Relaxed structures: I41/amd WB(001) on Fm-3m ZrO2(111)

6 cells of WB(001) on 5 of ZrO2(111), with [100] along [1-21]; the film is strained by −0.4% and −4.2% in the plane and +2.2% along its normal. The learned potential PET-MAD placed the film on the substrate, for up to three pairs of terminations. DFT then relaxed up to 6 Å on each side of the interface, with the rest of the substrate held and the rest of the film rigid, and the same atoms of each slab alone.

The interface (36 B, 70 O, 36 W and 35 Zr atoms), relaxed in r2SCAN+rVV10:
177
Lattice="0 6.2226 0 -8.9815 -3.1113 0 0 0 46.08" pbc="T T F"
O -8.979 -1.037 6.839
O -5.386 -1.037 6.839
O -7.182 2.074 6.839
O -3.59 2.074 6.839
O -1.793 5.186 6.839
Zr -7.187 -0.008 7.633
Zr -3.594 -0.008 7.633
Zr -5.391 3.103 7.633
Zr -1.798 3.103 7.633
Zr -0.002 6.214 7.633
O -7.183 -2.076 8.373
O -8.979 1.035 8.373
O -5.387 1.035 8.373
O -1.794 1.035 8.373
O -3.591 4.146 8.373
O -7.184 -0.002 9.78
O -3.592 -0.002 9.78
O -5.388 3.109 9.78
O -1.796 3.109 9.78
O 0.001 6.22 9.78
Zr -7.19 -2.076 10.526
Zr -5.393 1.035 10.526
Zr -1.801 1.035 10.526
Zr -3.597 4.146 10.526
Zr -0.004 4.146 10.526
O -5.388 -1.039 11.255
O -7.184 2.072 11.255
O -3.592 2.072 11.255
O 0.001 2.073 11.255
O -1.796 5.184 11.255
O -7.185 -2.074 12.725
O -5.389 1.037 12.725
O -1.796 1.037 12.725
O -3.593 4.148 12.725
O 0 4.148 12.725
Zr -5.389 -1.037 13.458
Zr -7.185 2.074 13.458
Zr -3.593 2.074 13.458
Zr 0 2.074 13.458
Zr -1.796 5.186 13.458
O -7.185 0 14.192
O -3.593 0 14.192
O 0 0 14.192
O -5.389 3.111 14.192
O -1.796 3.111 14.192
O -5.389 -1.037 15.658
O -7.185 2.074 15.658
O -3.593 2.074 15.658
O 0 2.074 15.658
O -1.796 5.186 15.658
Zr -7.185 0 16.392
Zr -3.593 0 16.392
Zr 0 0 16.392
Zr -5.389 3.111 16.392
Zr -1.796 3.111 16.392
O -7.185 -2.074 17.125
O -5.389 1.037 17.125
O -1.796 1.037 17.125
O -3.593 4.148 17.125
O 0 4.148 17.125
O -7.185 0 18.592
O -3.593 0 18.592
O 0 0 18.592
O -5.389 3.111 18.592
O -1.796 3.111 18.592
Zr -7.185 -2.074 19.325
Zr -5.389 1.037 19.325
Zr -1.796 1.037 19.325
Zr -3.593 4.148 19.325
Zr 0 4.148 19.325
O -5.389 -1.037 20.058
O -7.185 2.074 20.058
O -3.593 2.074 20.058
O 0 2.074 20.058
O -1.796 5.186 20.058
O 0 4.076 21.468
O -7.16 -1.957 21.552
O -5.393 0.98 21.551
O -1.822 1.152 21.55
O -3.588 4.094 21.551
Zr -5.349 -1.076 22.218
Zr -3.631 2.035 22.218
Zr -7.258 2.084 22.301
Zr 0.001 2.077 22.282
Zr -1.725 5.196 22.298
O -0.001 6.2 22.756
O -3.522 -0.054 22.961
O -5.459 3.054 22.957
O -7.328 0.129 23.2
O -1.656 3.235 23.194
O -5.355 -1.027 24.299
O -3.628 2.09 24.302
O -0.001 1.801 24.645
O -7.281 2.371 24.575
O -1.703 5.468 24.571
Zr -3.62 -0.07 25.091
Zr -5.363 3.043 25.089
Zr -7.18 -0.108 25.314
Zr -1.801 3.008 25.305
Zr -0.005 6.151 25.566
O -8.981 0.932 25.987
O -5.571 1.049 25.954
O -3.407 4.163 25.957
O -6.368 -1.831 26.209
O -2.595 1.273 26.202
B -1.469 -0.402 27.896
B -7.505 2.709 27.895
B -7.496 -0.406 27.983
B -4.481 -0.393 27.969
B -4.493 2.718 27.969
B -1.479 2.706 27.983
W -8.978 1.122 28.141
W -5.958 1.161 28.149
W -3.018 4.274 28.149
W -6.018 -1.943 28.249
W -2.956 1.167 28.247
W -8.978 -1.974 28.348
W -4.483 -0.392 30.183
W -1.501 -0.44 30.17
W -7.47 -0.344 30.196
W -7.473 2.67 30.17
W -4.49 2.719 30.183
W -1.504 2.767 30.195
B -8.978 -1.95 30.792
B -5.995 -1.948 30.847
B -2.979 1.163 30.847
B -8.977 1.165 30.89
B -5.969 1.163 30.874
B -3.004 4.275 30.873
B -8.978 -0.393 31.929
B -5.982 -0.39 31.938
B -2.99 -0.39 31.928
B -8.977 2.725 31.907
B -5.985 2.722 31.928
B -2.991 2.721 31.938
W -7.49 -1.949 32.643
W -1.485 1.161 32.644
W -7.48 1.171 32.673
W -4.481 1.165 32.662
W -4.492 4.276 32.66
W -1.493 4.284 32.673
W -8.977 -0.389 34.457
W -5.984 -0.389 34.457
W -2.99 -0.389 34.457
W -8.977 2.722 34.457
W -5.984 2.722 34.457
W -2.99 2.722 34.457
B -7.48 -1.945 35.184
B -7.48 1.167 35.184
B -4.486 1.167 35.184
B -1.492 1.167 35.184
B -4.486 4.278 35.184
B -1.492 4.278 35.184
B -8.977 -1.945 36.259
B -5.984 -1.945 36.259
B -8.977 1.166 36.259
B -5.984 1.166 36.259
B -2.99 1.166 36.259
B -2.99 4.277 36.259
W -7.48 -0.39 36.922
W -4.486 -0.39 36.922
W -1.492 -0.39 36.922
W -7.48 2.721 36.922
W -4.486 2.721 36.922
W -1.492 2.721 36.922
W -8.976 -1.946 38.784
W -5.982 -1.946 38.784
W -8.976 1.165 38.784
W -5.982 1.165 38.784
W -2.988 1.165 38.784
W -2.988 4.277 38.784
B -7.479 -0.39 39.28
B -4.485 -0.39 39.28
B -1.491 -0.39 39.28
B -7.479 2.721 39.28
B -4.485 2.721 39.28
B -1.491 2.721 39.28

The strained slab of I41/amd WB(001) alone (36 B and 36 W atoms), relaxed in r2SCAN+rVV10:
72
Lattice="0 6.2226 0 -8.9815 -3.1113 0 0 0 25.6" pbc="T T F"
B -7.484 -0.368 7.079
B -4.49 -0.368 7.079
B -1.496 -0.368 7.079
B -7.484 2.743 7.079
B -4.49 2.743 7.079
B -1.496 2.743 7.079
W -5.987 -1.924 7.567
W -5.987 1.187 7.567
W -2.993 1.188 7.567
W 0.001 1.187 7.567
W -2.993 4.299 7.567
W 0.001 4.299 7.567
W -7.484 -0.368 9.405
W -4.49 -0.368 9.405
W -1.496 -0.368 9.405
W -7.484 2.743 9.405
W -4.49 2.743 9.405
W -1.496 2.743 9.405
B -5.987 -1.924 10.101
B -5.987 1.187 10.101
B -2.993 1.188 10.101
B 0.001 1.187 10.101
B -2.993 4.299 10.101
B 0.001 4.299 10.101
B -5.987 -0.368 11.168
B -2.993 -0.368 11.168
B -5.987 2.743 11.168
B -2.993 2.743 11.168
B 0.001 2.743 11.168
B 0.001 5.854 11.168
W -7.484 -1.924 11.878
W -7.484 1.187 11.878
W -4.49 1.187 11.878
W -1.496 1.187 11.878
W -4.49 4.299 11.878
W -1.496 4.299 11.878
W -5.987 -0.368 13.7
W -2.993 -0.368 13.7
W -5.987 2.743 13.7
W -2.993 2.743 13.7
W 0 2.743 13.7
W 0 5.854 13.7
B -7.484 -1.924 14.427
B -7.484 1.188 14.427
B -4.49 1.188 14.427
B -1.496 1.188 14.427
B -4.49 4.299 14.427
B -1.496 4.299 14.427
B -5.987 -1.924 15.502
B -5.987 1.187 15.502
B -2.994 1.187 15.502
B 0 1.187 15.502
B -2.994 4.298 15.502
B 0 4.298 15.502
W -7.484 -0.369 16.164
W -4.49 -0.369 16.164
W -1.496 -0.369 16.164
W -7.484 2.742 16.164
W -4.49 2.742 16.164
W -1.496 2.742 16.164
W -8.979 -1.925 18.026
W -5.986 -1.925 18.026
W -8.979 1.186 18.026
W -5.986 1.186 18.026
W -2.992 1.186 18.026
W -2.992 4.298 18.026
B -7.483 -0.369 18.522
B -4.489 -0.369 18.522
B -1.495 -0.369 18.522
B -7.483 2.742 18.522
B -4.489 2.742 18.522
B -1.495 2.742 18.522
